Relaxed crystal structures

TbPd5Al2 (I4/mmm), relaxed in r2SCAN:
{"group": "I4/mmm", "cell": {"a": 4.111, "c": 14.866}, "sites": [["Tb", "2a", 0, 0, 0], ["Pd", "2b", 0, 0, 0.5], ["Pd", "8g", 0, 0.5, 0.1447], ["Al", "4e", 0, 0, 0.2533]]}

TbPd5In2 (I4/mmm), relaxed in r2SCAN:
{"group": "I4/mmm", "cell": {"a": 4.246, "c": 15.396}, "sites": [["Tb", "2a", 0, 0, 0], ["Pd", "2b", 0, 0, 0.5], ["Pd", "8g", 0, 0.5, 0.131], ["In", "4e", 0, 0, 0.2548]]}

PrPd5Al2 (I4/mmm), relaxed in r2SCAN:
{"group": "I4/mmm", "cell": {"a": 4.169, "c": 15.062}, "sites": [["Pr", "2a", 0, 0, 0], ["Pd", "2b", 0, 0, 0.5], ["Pd", "8g", 0, 0.5, 0.1482], ["Al", "4e", 0, 0, 0.2534]]}

ThPd5Au2 (I4/mmm), relaxed in r2SCAN:
{"group": "I4/mmm", "cell": {"a": 4.227, "c": 15.498}, "sites": [["Th", "2a", 0, 0, 0], ["Pd", "2b", 0, 0, 0.5], ["Pd", "8g", 0, 0.5, 0.1281], ["Au", "4e", 0, 0, 0.2524]]}

YPd5Au2 (I4/mmm), relaxed in r2SCAN:
{"group": "I4/mmm", "cell": {"a": 4.101, "c": 15.896}, "sites": [["Y", "2a", 0, 0, 0], ["Pd", "2b", 0, 0, 0.5], ["Pd", "8g", 0, 0.5, 0.1269], ["Au", "4e", 0, 0, 0.2517]]}

ThMg2Pd5 (I4/mmm), relaxed in r2SCAN:
{"group": "I4/mmm", "cell": {"a": 4.216, "c": 15.406}, "sites": [["Th", "2a", 0, 0, 0], ["Mg", "4e", 0, 0, 0.2534], ["Pd", "2b", 0, 0, 0.5], ["Pd", "8g", 0, 0.5, 0.1355]]}

TbPd5Ga2 (I4/mmm), relaxed in r2SCAN:
{"group": "I4/mmm", "cell": {"a": 4.123, "c": 14.906}, "sites": [["Tb", "2a", 0, 0, 0], ["Pd", "2b", 0, 0, 0.5], ["Pd", "8g", 0, 0.5, 0.1431], ["Ga", "4e", 0, 0, 0.2543]]}
